Relaxed structures from a DFT study of Mn on Rh's site at the 1/2⟨110⟩ edge dislocation in Rh (Fm-3m)

They can include metastable forms and reference structures, such as a clean host or a free molecule. Learned potentials proposed many of the starting structures, and made any amorphous part.

The defect in the dipole's cell (MnRh743, net moment 1.7 μB), relaxed in PBEsol with the first 500 atoms held:
744
Lattice="41.6992 0 0 0.0692 26.1953 2.3156 0 0 9.2623" pbc="T T T"
Rh 16.78 1.034 0.742
Rh 36.153 1.019 0.745
Rh 14 1.176 0.719
Rh 38.925 1.153 0.724
Rh 0.006 1.285 0.7
Rh 11.214 1.309 0.691
Rh 2.791 1.379 0.671
Rh 5.601 1.407 0.656
Rh 8.422 1.389 0.664
Rh 30.493 7.317 0.715
Rh 33.156 7.396 0.716
Rh 35.806 7.503 0.72
Rh 38.43 7.634 0.739
Rh 25.084 0.738 0.801
Rh 27.861 0.737 0.801
Rh 22.314 0.795 0.788
Rh 30.628 0.792 0.788
Rh 19.55 0.901 0.766
Rh 33.389 0.894 0.767
Rh 14.578 7.658 0.751
Rh 12.017 7.824 0.811
Rh 41.007 7.792 0.788
Rh 1.848 7.905 0.868
Rh 4.384 7.889 0.949
Rh 9.481 7.899 0.9
Rh 6.939 7.875 0.963
Rh 7.033 3.547 1.344
Rh 12.718 3.399 1.441
Rh 1.308 3.503 1.411
Rh 9.903 3.521 1.391
Rh 4.162 3.551 1.354
Rh 23.738 2.932 1.529
Rh 26.478 2.904 1.532
Rh 29.216 2.93 1.529
Rh 20.998 3.008 1.517
Rh 31.953 3.004 1.519
Rh 18.252 3.119 1.499
Rh 34.696 3.109 1.502
Rh 37.447 3.234 1.481
Rh 15.493 3.253 1.474
Rh 40.213 3.371 1.452
Rh 31.776 9.541 1.483
Rh 34.407 9.638 1.492
Rh 37.022 9.764 1.509
Rh 13.395 9.936 1.548
Rh 39.62 9.91 1.537
Rh 34.248 16.243 1.51
Rh 36.844 16.389 1.54
Rh 0.509 10.043 1.577
Rh 3.093 10.103 1.615
Rh 5.663 10.103 1.632
Rh 8.229 10.099 1.623
Rh 10.809 10.058 1.59
Rh 39.457 16.518 1.558
Rh 0.388 16.619 1.567
Rh 10.941 16.633 1.568
Rh 3.026 16.684 1.574
Rh 5.665 16.708 1.577
Rh 8.304 16.691 1.575
Rh 5.607 5.671 1.94
Rh 2.731 5.662 2.002
Rh 8.459 5.662 1.965
Rh 11.401 5.601 2.108
Rh 16.992 5.339 2.244
Rh 35.967 5.327 2.25
Rh 14.24 5.472 2.208
Rh 38.702 5.452 2.223
Rh 41.498 5.583 2.156
Rh 7.062 25.436 2.25
Rh 22.426 5.138 2.272
Rh 25.132 5.09 2.277
Rh 27.836 5.09 2.277
Rh 30.541 5.136 2.273
Rh 19.714 5.225 2.262
Rh 33.25 5.219 2.264
Rh 33.052 11.78 2.257
Rh 35.662 11.901 2.276
Rh 38.263 12.043 2.299
Rh 12.157 12.201 2.336
Rh 40.862 12.181 2.328
Rh 35.438 18.519 2.309
Rh 38.056 18.652 2.33
Rh 1.667 18.846 2.336
Rh 40.704 18.763 2.335
Rh 4.334 18.893 2.336
Rh 7.002 18.897 2.336
Rh 9.669 18.858 2.336
Rh 34.92 25 2.33
Rh 37.693 25.135 2.309
Rh 15.367 25.154 2.306
Rh 12.598 25.284 2.283
Rh 40.458 25.262 2.287
Rh 1.52 25.368 2.266
Rh 4.286 25.429 2.251
Rh 9.834 25.385 2.261
Rh 1.765 12.274 2.36
Rh 4.365 12.309 2.383
Rh 6.959 12.308 2.386
Rh 9.555 12.281 2.368
Rh 29.353 24.784 2.384
Rh 32.139 24.871 2.355
Rh 15.391 1.105 3.046
Rh 37.538 1.086 3.05
Rh 12.607 1.247 3.021
Rh 40.314 1.221 3.028
Rh 1.398 1.339 3
Rh 4.191 1.401 2.976
Rh 7.014 1.404 2.972
Rh 9.82 1.358 2.991
Rh 29.16 7.291 3.031
Rh 31.826 7.352 3.031
Rh 34.484 7.447 3.033
Rh 15.878 7.583 3.05
Rh 37.122 7.566 3.042
Rh 34.305 14.039 3.05
Rh 26.473 0.73 3.118
Rh 20.932 0.843 3.093
Rh 23.698 0.76 3.112
Rh 29.246 0.758 3.112
Rh 32.009 0.839 3.093
Rh 18.166 0.966 3.069
Rh 34.77 0.955 3.071
Rh 13.291 7.742 3.093
Rh 39.725 7.71 3.074
Rh 0.58 7.864 3.14
Rh 36.904 14.182 3.078
Rh 39.507 14.319 3.099
Rh 0.423 14.427 3.116
Rh 10.9 14.44 3.12
Rh 3.044 14.491 3.131
Rh 5.663 14.512 3.139
Rh 8.281 14.496 3.134
Rh 36.52 20.767 3.131
Rh 39.245 20.887 3.111
Rh 0.26 20.987 3.099
Rh 11.084 21.003 3.098
Rh 2.967 21.057 3.092
Rh 5.671 21.086 3.089
Rh 8.376 21.067 3.091
Rh 3.115 7.908 3.229
Rh 10.748 7.88 3.169
Rh 33.753 20.635 3.176
Rh 5.66 7.875 3.282
Rh 8.213 7.888 3.255
Rh 2.727 3.541 3.696
Rh 5.598 3.55 3.658
Rh 8.47 3.543 3.677
Rh 11.318 3.47 3.736
Rh 25.108 2.911 3.847
Rh 27.847 2.91 3.847
Rh 22.369 2.965 3.84
Rh 30.584 2.962 3.841
Rh 19.627 3.06 3.824
Rh 33.324 3.054 3.827
Rh 16.875 3.184 3.803
Rh 36.07 3.17 3.808
Rh 14.108 3.325 3.774
Rh 38.828 3.302 3.783
Rh 41.604 3.441 3.75
Rh 33.093 9.586 3.803
Rh 35.717 9.698 3.815
Rh 38.323 9.835 3.837
Rh 35.545 16.317 3.842
Rh 1.567 23.199 3.843
Rh 9.782 23.215 3.841
Rh 4.304 23.256 3.836
Rh 7.043 23.263 3.835
Rh 12.102 10.006 3.884
Rh 40.914 9.983 3.872
Rh 1.802 10.084 3.913
Rh 4.38 10.106 3.942
Rh 6.945 10.101 3.946
Rh 9.517 10.087 3.924
Rh 38.149 16.457 3.866
Rh 40.77 16.573 3.879
Rh 1.706 16.656 3.886
Rh 4.346 16.701 3.892
Rh 6.985 16.704 3.892
Rh 9.623 16.667 3.887
Rh 32.239 22.713 3.938
Rh 35.018 22.852 3.903
Rh 37.778 22.985 3.877
Rh 12.524 23.124 3.856
Rh 40.526 23.104 3.858
Rh 9.921 5.642 4.338
Rh 4.181 5.672 4.271
Rh 7.027 5.668 4.258
Rh 1.252 5.631 4.398
Rh 15.623 5.404 4.545
Rh 12.839 5.542 4.488
Rh 40.089 5.519 4.515
Rh 23.779 5.109 4.591
Rh 26.484 5.084 4.593
Rh 29.188 5.107 4.591
Rh 21.071 5.178 4.583
Rh 31.895 5.173 4.585
Rh 18.355 5.279 4.57
Rh 34.607 5.27 4.573
Rh 37.33 5.388 4.554
Rh 34.359 11.836 4.581
Rh 36.964 11.971 4.602
Rh 39.562 12.115 4.629
Rh 34.145 18.441 4.602
Rh 36.742 18.589 4.638
Rh 39.378 18.711 4.65
Rh 16.755 25.083 4.633
Rh 36.308 25.068 4.635
Rh 13.981 25.221 4.61
Rh 39.076 25.2 4.614
Rh 0.14 25.319 4.592
Rh 11.216 25.34 4.587
Rh 2.901 25.405 4.573
Rh 5.673 25.44 4.565
Rh 8.449 25.417 4.569
Rh 0.464 12.235 4.659
Rh 10.856 12.248 4.668
Rh 3.066 12.298 4.689
Rh 5.662 12.311 4.703
Rh 8.256 12.3 4.695
Rh 0.334 18.808 4.651
Rh 11.001 18.823 4.651
Rh 3 18.874 4.652
Rh 5.669 18.9 4.652
Rh 8.336 18.883 4.652
Rh 30.748 24.82 4.686
Rh 33.53 24.933 4.658
Rh 0.006 1.285 5.331
Rh 11.214 1.309 5.322
Rh 2.791 1.379 5.302
Rh 5.601 1.407 5.287
Rh 8.422 1.389 5.295
Rh 30.493 7.317 5.347
Rh 33.156 7.396 5.347
Rh 25.084 0.738 5.432
Rh 27.861 0.737 5.432
Rh 22.314 0.795 5.419
Rh 30.628 0.792 5.419
Rh 19.55 0.901 5.397
Rh 33.389 0.894 5.398
Rh 16.78 1.034 5.373
Rh 36.153 1.019 5.376
Rh 14 1.176 5.35
Rh 38.925 1.153 5.355
Rh 35.806 7.503 5.351
Rh 38.43 7.634 5.37
Rh 14.578 7.658 5.382
Rh 12.017 7.824 5.443
Rh 41.007 7.792 5.419
Rh 35.604 14.11 5.38
Rh 38.204 14.253 5.405
Rh 40.813 14.378 5.423
Rh 1.733 14.465 5.44
Rh 9.59 14.474 5.443
Rh 37.885 20.829 5.435
Rh 40.603 20.94 5.42
Rh 1.614 21.026 5.41
Rh 9.729 21.04 5.409
Rh 12.44 20.958 5.419
Rh 4.32 21.077 5.406
Rh 7.023 21.083 5.405
Rh 1.848 7.905 5.5
Rh 9.481 7.899 5.531
Rh 4.354 14.506 5.452
Rh 6.972 14.509 5.454
Rh 35.145 20.702 5.464
Rh 4.384 7.889 5.58
Rh 6.939 7.875 5.594
Rh 1.308 3.503 6.042
Rh 7.033 3.547 5.975
Rh 9.903 3.521 6.022
Rh 4.162 3.551 5.985
Rh 20.998 3.008 6.148
Rh 18.252 3.119 6.13
Rh 34.696 3.109 6.133
Rh 37.447 3.234 6.112
Rh 15.493 3.252 6.105
Rh 12.718 3.399 6.072
Rh 40.213 3.371 6.083
Rh 31.776 9.541 6.114
Rh 34.407 9.638 6.123
Rh 37.022 9.764 6.14
Rh 34.248 16.243 6.141
Rh 5.673 23.266 6.15
Rh 23.738 2.932 6.16
Rh 26.478 2.904 6.163
Rh 29.216 2.93 6.161
Rh 31.953 3.004 6.15
Rh 13.395 9.936 6.179
Rh 39.62 9.91 6.169
Rh 0.509 10.043 6.208
Rh 3.093 10.103 6.246
Rh 10.809 10.058 6.221
Rh 36.844 16.389 6.171
Rh 39.457 16.518 6.189
Rh 0.388 16.619 6.198
Rh 10.941 16.633 6.199
Rh 3.026 16.684 6.205
Rh 5.665 16.708 6.208
Rh 8.304 16.691 6.206
Rh 33.633 22.782 6.235
Rh 36.4 22.92 6.205
Rh 39.153 23.047 6.183
Rh 13.897 23.066 6.181
Rh 0.198 23.155 6.166
Rh 2.935 23.233 6.154
Rh 8.413 23.245 6.153
Rh 11.152 23.174 6.163
Rh 5.663 10.103 6.263
Rh 8.229 10.099 6.254
Rh 2.731 5.662 6.633
Rh 5.607 5.671 6.571
Rh 8.459 5.662 6.597
Rh 11.401 5.601 6.739
Rh 14.24 5.472 6.839
Rh 41.498 5.583 6.787
Rh 22.426 5.138 6.903
Rh 25.132 5.09 6.908
Rh 27.836 5.09 6.908
Rh 30.541 5.136 6.904
Rh 19.714 5.225 6.893
Rh 33.25 5.219 6.895
Rh 16.992 5.339 6.875
Rh 35.967 5.327 6.881
Rh 38.702 5.452 6.854
Rh 33.052 11.78 6.888
Rh 35.662 11.901 6.907
Rh 38.263 12.043 6.93
Rh 35.438 18.519 6.94
Rh 37.693 25.135 6.94
Rh 15.367 25.154 6.937
Rh 12.598 25.284 6.914
Rh 40.458 25.262 6.919
Rh 1.52 25.368 6.897
Rh 4.286 25.429 6.883
Rh 7.062 25.436 6.881
Rh 9.834 25.385 6.892
Rh 12.157 12.201 6.967
Rh 40.862 12.181 6.959
Rh 1.765 12.274 6.991
Rh 4.365 12.309 7.014
Rh 6.959 12.308 7.017
Rh 9.555 12.281 6.999
Rh 38.056 18.652 6.961
Rh 1.667 18.846 6.967
Rh 40.704 18.763 6.967
Rh 4.334 18.893 6.967
Rh 7.002 18.897 6.967
Rh 9.669 18.858 6.967
Rh 29.353 24.784 7.015
Rh 32.139 24.871 6.986
Rh 34.92 25 6.961
Rh 1.398 1.339 7.631
Rh 4.191 1.401 7.607
Rh 7.014 1.404 7.603
Rh 9.82 1.358 7.622
Rh 26.473 0.73 7.749
Rh 20.932 0.843 7.724
Rh 23.698 0.76 7.743
Rh 29.246 0.758 7.742
Rh 32.009 0.839 7.724
Rh 18.166 0.966 7.7
Rh 34.77 0.955 7.702
Rh 15.391 1.105 7.677
Rh 37.538 1.086 7.681
Rh 12.607 1.247 7.652
Rh 40.314 1.221 7.659
Rh 29.16 7.291 7.662
Rh 31.826 7.352 7.662
Rh 34.484 7.447 7.663
Rh 15.878 7.583 7.681
Rh 37.122 7.566 7.673
Rh 13.291 7.742 7.723
Rh 39.725 7.71 7.705
Rh 34.305 14.039 7.682
Rh 36.904 14.182 7.709
Rh 39.507 14.319 7.73
Rh 0.423 14.427 7.747
Rh 39.245 20.887 7.742
Rh 0.26 20.987 7.73
Rh 11.084 21.003 7.729
Rh 2.967 21.057 7.723
Rh 5.671 21.086 7.721
Rh 8.376 21.067 7.722
Rh 0.58 7.864 7.771
Rh 10.748 7.88 7.8
Rh 10.9 14.44 7.751
Rh 3.044 14.491 7.762
Rh 5.663 14.512 7.77
Rh 8.281 14.496 7.765
Rh 33.753 20.635 7.808
Rh 36.52 20.767 7.763
Rh 3.115 7.909 7.86
Rh 5.66 7.875 7.913
Rh 8.213 7.888 7.885
Rh 2.727 3.541 8.327
Rh 5.598 3.55 8.288
Rh 8.47 3.543 8.308
Rh 16.874 3.183 8.434
Rh 36.07 3.17 8.439
Rh 14.108 3.325 8.405
Rh 38.828 3.302 8.414
Rh 41.604 3.441 8.381
Rh 11.318 3.469 8.366
Rh 33.093 9.586 8.434
Rh 35.717 9.698 8.446
Rh 25.108 2.911 8.478
Rh 27.847 2.91 8.478
Rh 22.369 2.965 8.471
Rh 30.584 2.962 8.472
Rh 19.627 3.06 8.455
Rh 33.324 3.054 8.457
Rh 38.323 9.835 8.468
Rh 12.102 10.006 8.515
Rh 40.914 9.983 8.503
Rh 1.802 10.084 8.544
Rh 35.545 16.317 8.473
Rh 38.149 16.457 8.497
Rh 40.77 16.573 8.51
Rh 1.706 16.656 8.517
Rh 4.346 16.701 8.523
Rh 6.985 16.704 8.523
Rh 9.623 16.667 8.518
Rh 35.018 22.852 8.534
Rh 37.778 22.985 8.508
Rh 12.524 23.124 8.487
Rh 40.526 23.104 8.489
Rh 1.567 23.199 8.474
Rh 9.782 23.215 8.472
Rh 4.304 23.256 8.467
Rh 7.043 23.263 8.466
Rh 4.38 10.106 8.573
Rh 6.945 10.101 8.577
Rh 9.517 10.087 8.555
Rh 32.239 22.713 8.569
Rh 4.181 5.672 8.902
Rh 7.027 5.668 8.889
Rh 1.251 5.631 9.029
Rh 9.921 5.642 8.969
Rh 12.839 5.542 9.119
Rh 40.089 5.519 9.145
Rh 23.779 5.109 9.221
Rh 26.484 5.084 9.224
Rh 29.188 5.107 9.222
Rh 21.071 5.178 9.214
Rh 31.895 5.173 9.216
Rh 18.355 5.279 9.201
Rh 34.607 5.27 9.204
Rh 15.623 5.404 9.176
Rh 37.33 5.388 9.185
Rh 34.359 11.836 9.212
Rh 36.964 11.971 9.233
Rh 34.145 18.441 9.233
Rh 13.981 25.221 9.241
Rh 39.076 25.2 9.245
Rh 0.14 25.319 9.223
Rh 11.216 25.34 9.218
Rh 2.901 25.405 9.204
Rh 5.673 25.44 9.196
Rh 8.449 25.417 9.2
Rh 39.562 12.115 9.259
Rh 0.464 12.235 9.29
Rh 10.856 12.248 9.299
Rh 3.066 12.298 9.32
Rh 5.662 12.311 9.334
Rh 8.256 12.3 9.326
Rh 36.742 18.589 9.269
Rh 39.378 18.711 9.28
Rh 0.334 18.808 9.282
Rh 11.001 18.823 9.282
Rh 3 18.874 9.282
Rh 5.669 18.9 9.283
Rh 8.336 18.883 9.282
Rh 30.748 24.82 9.317
Rh 33.53 24.933 9.288
Rh 16.755 25.083 9.264
Rh 36.308 25.068 9.266
Rh 35.604 14.11 10.011
Rh 38.204 14.253 10.035
Rh 1.614 21.026 10.041
Rh 9.729 21.04 10.04
Rh 12.44 20.958 10.05
Rh 4.32 21.078 10.036
Rh 7.023 21.083 10.036
Rh 40.813 14.378 10.054
Rh 1.733 14.465 10.071
Rh 4.354 14.506 10.083
Rh 6.972 14.509 10.085
Rh 9.59 14.474 10.074
Rh 35.145 20.702 10.095
Rh 37.885 20.829 10.066
Rh 40.603 20.94 10.051
Rh 36.4 22.92 10.836
Rh 39.153 23.047 10.813
Rh 13.897 23.066 10.812
Rh 0.198 23.155 10.796
Rh 2.935 23.233 10.785
Rh 8.413 23.245 10.784
Rh 11.152 23.174 10.794
Rh 5.673 23.266 10.781
Rh 33.633 22.782 10.866
Rh 22.491 7.321 0.715
Rh 25.158 7.276 0.715
Rh 27.826 7.275 0.715
Rh 19.832 7.403 0.717
Rh 17.189 7.517 0.725
Rh 29.076 16.067 1.433
Rh 21.224 9.547 1.484
Rh 23.86 9.484 1.477
Rh 26.498 9.463 1.474
Rh 29.138 9.482 1.477
Rh 18.598 9.65 1.496
Rh 15.988 9.783 1.516
Rh 21.371 16.122 1.451
Rh 31.66 16.116 1.469
Rh 18.782 16.253 1.507
Rh 16.183 16.406 1.539
Rh 13.571 16.536 1.557
Rh 25.233 18.295 2.091
Rh 27.787 18.285 2.095
Rh 22.576 11.701 2.244
Rh 25.193 11.666 2.229
Rh 27.811 11.663 2.229
Rh 30.432 11.699 2.241
Rh 22.692 18.268 2.164
Rh 30.327 18.262 2.171
Rh 20.16 18.363 2.249
Rh 19.96 11.79 2.258
Rh 17.352 11.916 2.278
Rh 14.754 12.065 2.304
Rh 32.866 18.36 2.255
Rh 17.595 18.531 2.304
Rh 14.977 18.67 2.328
Rh 12.331 18.78 2.334
Rh 18.147 25.011 2.328
Rh 23.721 24.786 2.385
Rh 26.539 24.763 2.396
Rh 20.932 24.875 2.356
Rh 23.824 7.293 3.03
Rh 26.492 7.27 3.03
Rh 21.16 7.358 3.031
Rh 18.508 7.456 3.035
Rh 21.313 13.935 3.018
Rh 23.91 13.878 2.987
Rh 26.504 13.862 2.977
Rh 29.101 13.87 2.99
Rh 31.704 13.925 3.019
Rh 18.715 14.051 3.05
Rh 16.118 14.2 3.079
Rh 13.515 14.338 3.101
Rh 16.528 20.783 3.133
Rh 13.799 20.906 3.11
Rh 19.301 20.644 3.183
Rh 22.202 20.535 3.323
Rh 30.872 20.531 3.306
Rh 25.109 20.503 3.42
Rh 27.954 20.498 3.416
Rh 25.228 16.071 3.734
Rh 27.792 16.066 3.737
Rh 22.541 9.513 3.795
Rh 25.179 9.469 3.79
Rh 27.818 9.467 3.79
Rh 30.457 9.507 3.795
Rh 19.909 9.595 3.805
Rh 17.29 9.713 3.82
Rh 14.69 9.859 3.846
Rh 22.653 16.089 3.762
Rh 30.368 16.08 3.764
Rh 20.068 16.18 3.805
Rh 32.954 16.172 3.805
Rh 17.481 16.331 3.841
Rh 14.878 16.474 3.865
Rh 12.257 16.589 3.879
Rh 20.825 22.716 3.941
Rh 18.039 22.863 3.904
Rh 15.275 23.003 3.876
Rh 23.665 22.629 4
Rh 26.537 22.62 4.025
Rh 29.408 22.625 3.993
Rh 23.961 18.273 4.437
Rh 26.511 18.296 4.4
Rh 29.06 18.266 4.444
Rh 26.503 11.66 4.543
Rh 29.121 11.676 4.55
Rh 21.429 18.298 4.526
Rh 31.595 18.294 4.532
Rh 21.266 11.743 4.567
Rh 23.885 11.681 4.552
Rh 31.743 11.733 4.564
Rh 18.653 11.849 4.583
Rh 16.052 11.989 4.606
Rh 13.456 12.138 4.635
Rh 18.884 18.448 4.599
Rh 16.29 18.604 4.636
Rh 13.656 18.728 4.648
Rh 22.325 24.822 4.688
Rh 25.127 24.768 4.709
Rh 27.95 24.766 4.708
Rh 19.539 24.94 4.657
Rh 22.491 7.321 5.345
Rh 25.158 7.276 5.346
Rh 27.825 7.277 5.347
Rh 19.832 7.403 5.348
Rh 22.613 13.899 5.317
Rh 25.208 13.865 5.298
Rh 27.801 13.862 5.298
Rh 30.402 13.89 5.319
Rh 17.19 7.518 5.356
Rh 20.014 13.985 5.352
Rh 33.005 13.975 5.35
Rh 17.418 14.125 5.382
Rh 14.818 14.272 5.406
Rh 12.209 14.395 5.426
Rh 15.16 20.847 5.435
Rh 32.337 20.574 5.541
Rh 17.906 20.715 5.468
Rh 20.729 20.58 5.555
Rh 23.674 20.509 5.706
Rh 26.53 20.499 5.744
Rh 29.397 20.505 5.695
Rh 26.503 16.068 6.05
Rh 21.225 9.548 6.116
Rh 23.859 9.485 6.108
Rh 26.497 9.465 6.106
Rh 29.138 9.482 6.108
Rh 18.599 9.653 6.128
Rh 15.988 9.783 6.147
Rh 21.374 16.122 6.121
Rh 23.933 16.071 6.077
Rh 29.076 16.066 6.062
Rh 31.66 16.116 6.1
Rh 18.782 16.252 6.139
Rh 16.184 16.405 6.169
Rh 13.571 16.536 6.188
Rh 19.428 22.789 6.236
Rh 16.655 22.935 6.204
Rh 25.102 22.624 6.334
Rh 27.972 22.619 6.332
Rh 22.236 22.656 6.284
Rh 30.833 22.655 6.278
Rh 25.23 18.291 6.725
Rh 27.787 18.282 6.729
Rh 22.692 18.254 6.809
Rh 30.327 18.262 6.802
Rh 22.576 11.71 6.875
Rh 25.195 11.662 6.86
Rh 27.812 11.663 6.86
Rh 30.432 11.698 6.872
Rh 19.958 11.787 6.889
Rh 17.352 11.917 6.91
Rh 14.754 12.065 6.936
Rh 20.161 18.365 6.883
Rh 32.866 18.36 6.886
Rh 17.595 18.53 6.938
Rh 14.977 18.67 6.959
Rh 12.331 18.78 6.965
Rh 23.721 24.787 7.016
Rh 26.539 24.763 7.027
Rh 20.932 24.875 6.987
Rh 18.146 25.012 6.96
Rh 23.901 13.897 7.627
Rh 26.502 13.862 7.609
Rh 29.1 13.869 7.621
Rh 31.703 13.925 7.65
Rh 23.824 7.294 7.661
Rh 26.491 7.27 7.661
Rh 21.161 7.358 7.662
Rh 18.508 7.456 7.666
Rh 21.322 13.952 7.655
Rh 18.717 14.052 7.681
Rh 16.119 14.2 7.71
Rh 13.516 14.338 7.733
Rh 13.799 20.906 7.742
Rh 19.305 20.643 7.815
Rh 16.528 20.783 7.764
Rh 30.873 20.531 7.936
Rh 22.203 20.529 7.954
Rh 27.954 20.498 8.047
Rh 25.108 20.498 8.053
Rh 22.541 9.515 8.427
Rh 25.178 9.468 8.422
Rh 27.818 9.467 8.422
Rh 30.457 9.507 8.427
Rh 19.91 9.594 8.437
Mn 22.656 16.097 8.391
Rh 25.194 16.067 8.367
Rh 27.789 16.065 8.368
Rh 30.363 16.08 8.395
Rh 20.104 16.176 8.433
Rh 32.951 16.172 8.436
Rh 17.29 9.713 8.451
Rh 14.69 9.859 8.477
Rh 17.485 16.331 8.472
Rh 14.884 16.474 8.496
Rh 12.26 16.589 8.51
Rh 18.039 22.863 8.534
Rh 15.275 23.003 8.507
Rh 23.663 22.627 8.63
Rh 29.408 22.624 8.624
Rh 20.827 22.715 8.571
Rh 26.535 22.62 8.656
Rh 26.509 18.295 9.03
Rh 23.957 18.25 9.07
Rh 21.439 18.279 9.147
Rh 29.059 18.266 9.075
Rh 21.268 11.745 9.196
Rh 23.884 11.684 9.18
Rh 26.501 11.66 9.173
Rh 29.121 11.676 9.181
Rh 31.743 11.733 9.195
Rh 18.655 11.849 9.214
Rh 16.053 11.989 9.237
Rh 31.594 18.294 9.163
Rh 18.888 18.447 9.23
Rh 13.456 12.138 9.267
Rh 16.292 18.605 9.267
Rh 13.658 18.728 9.279
Rh 22.325 24.822 9.319
Rh 25.126 24.768 9.34
Rh 27.95 24.766 9.339
Rh 19.539 24.94 9.288
Rh 22.613 13.912 9.939
Rh 25.207 13.865 9.927
Rh 27.801 13.863 9.927
Rh 30.401 13.89 9.95
Rh 20.015 13.985 9.98
Rh 33.005 13.975 9.981
Rh 17.418 14.126 10.011
Rh 14.818 14.272 10.038
Rh 12.209 14.395 10.057
Rh 17.908 20.715 10.099
Rh 15.161 20.847 10.067
Rh 20.728 20.581 10.187
Rh 32.336 20.574 10.172
Rh 23.669 20.504 10.334
Rh 29.397 20.505 10.326
Rh 26.53 20.5 10.373
Rh 23.929 16.076 10.667
Rh 26.503 16.07 10.679
Rh 16.656 22.935 10.835
Rh 22.237 22.658 10.916
Rh 30.832 22.655 10.909
Rh 19.431 22.787 10.867
Rh 25.099 22.622 10.965
Rh 27.973 22.619 10.963
